Relaxed structures: Fm-3m Pb(100) on P4/nmm SmSF(001)

5 cells of Pb(100) on 4 of SmSF(001), with [031] along [100]; the film is strained by −1.5% and −1.5% in the plane and +2.8% along its normal. The learned potential PET-MAD placed the film on the substrate, for up to three pairs of terminations. DFT then relaxed up to 6 Å on each side of the interface, with the rest of the substrate held and the rest of the film rigid, and the same atoms of each slab alone.

The interface (F24Pb25S24Sm24), relaxed in r2SCAN+rVV10:
97
Lattice="7.7325 0 0 0 7.7325 0 0 0 44.8" pbc="T T F"
S 1.939 0.001 6.664
S 5.805 0.001 6.664
S 1.939 3.867 6.664
S 5.805 3.867 6.664
Sm 0.008 1.929 7.594
Sm 3.874 1.929 7.594
Sm 0.008 5.796 7.594
Sm 3.874 5.796 7.594
F 0.007 0 9.099
F 3.874 0 9.099
F 1.937 1.933 9.099
F 5.803 1.933 9.099
F 0.007 3.866 9.099
F 3.874 3.866 9.099
F 1.937 5.8 9.099
F 5.803 5.8 9.099
Sm 1.931 0 10.622
Sm 5.797 0 10.622
Sm 1.931 3.866 10.622
Sm 5.797 3.866 10.622
S 0 1.933 11.426
S 3.866 1.933 11.426
S 0 5.799 11.426
S 3.866 5.799 11.426
S 1.933 0 13.445
S 5.799 0 13.445
S 1.933 3.866 13.445
S 5.799 3.866 13.445
Sm 0 1.933 14.303
Sm 3.866 1.933 14.303
Sm 0 5.799 14.303
Sm 3.866 5.799 14.303
F 0 0 15.863
F 3.866 0 15.863
F 1.933 1.933 15.863
F 5.799 1.933 15.863
F 0 3.866 15.863
F 3.866 3.866 15.863
F 1.933 5.799 15.863
F 5.799 5.799 15.863
Sm 1.933 0 17.422
Sm 5.799 0 17.422
Sm 1.933 3.866 17.422
Sm 5.799 3.866 17.422
S 0 1.933 18.28
S 3.866 1.933 18.28
S 0 5.799 18.28
S 3.866 5.799 18.28
S 1.933 0 20.299
S 5.799 0 20.299
S 1.933 3.866 20.299
S 5.799 3.866 20.299
Sm -0.001 1.931 21.143
Sm 3.867 1.931 21.145
Sm 3.867 5.802 21.147
Sm 7.731 5.801 21.143
F 3.868 0.001 22.714
F 1.934 1.931 22.7
F 5.799 1.929 22.704
F 3.867 3.865 22.699
F 7.732 3.867 22.692
F 1.931 5.803 22.701
F 5.799 5.801 22.706
F 0 7.731 22.708
Sm 1.923 3.868 24.222
Sm 5.808 3.86 24.232
Sm 1.924 0.003 24.252
Sm 5.811 0.001 24.259
S 3.867 5.789 25.149
S 0.005 1.945 25.166
S 3.859 1.943 25.164
S 0.001 5.787 25.174
Pb 4.742 2.562 28.103
Pb 3.127 5.616 28.108
Pb 1.581 0.879 28.153
Pb 0.057 4.077 28.164
Pb 6.193 7.264 28.172
Pb 3.904 0.218 30.514
Pb 2.388 3.252 30.509
Pb 5.473 4.908 30.517
Pb 0.793 6.382 30.547
Pb 7.024 1.764 30.556
Pb 1.595 0.99 32.949
Pb 4.688 2.536 32.949
Pb 0.049 4.083 32.949
Pb 3.142 5.629 32.949
Pb 6.235 7.176 32.949
Pb 3.915 0.213 35.58
Pb 7.008 1.76 35.58
Pb 2.368 3.306 35.58
Pb 5.461 4.853 35.58
Pb 0.822 6.399 35.58
Pb 1.595 0.987 38.015
Pb 4.688 2.533 38.015
Pb 0.049 4.08 38.015
Pb 3.142 5.626 38.015
Pb 6.235 7.173 38.015

The strained slab of Fm-3m Pb(100) alone (Pb25), relaxed in r2SCAN+rVV10:
25
Lattice="7.7325 0 0 0 7.7325 0 0 0 24" pbc="T T F"
Pb 1.599 0.994 7.234
Pb 4.692 2.54 7.234
Pb 0.052 4.087 7.234
Pb 3.145 5.633 7.234
Pb 6.238 7.18 7.234
Pb 3.918 0.22 9.539
Pb 7.011 1.766 9.539
Pb 2.372 3.313 9.539
Pb 5.465 4.859 9.539
Pb 0.825 6.406 9.539
Pb 1.598 0.994 11.993
Pb 4.691 2.54 11.993
Pb 0.052 4.087 11.993
Pb 3.145 5.633 11.993
Pb 6.238 7.18 11.993
Pb 3.918 0.217 14.624
Pb 7.011 1.764 14.624
Pb 2.372 3.31 14.624
Pb 5.465 4.857 14.624
Pb 0.825 6.403 14.624
Pb 1.599 0.99 17.059
Pb 4.692 2.537 17.059
Pb 0.052 4.083 17.059
Pb 3.145 5.63 17.059
Pb 6.238 7.176 17.059
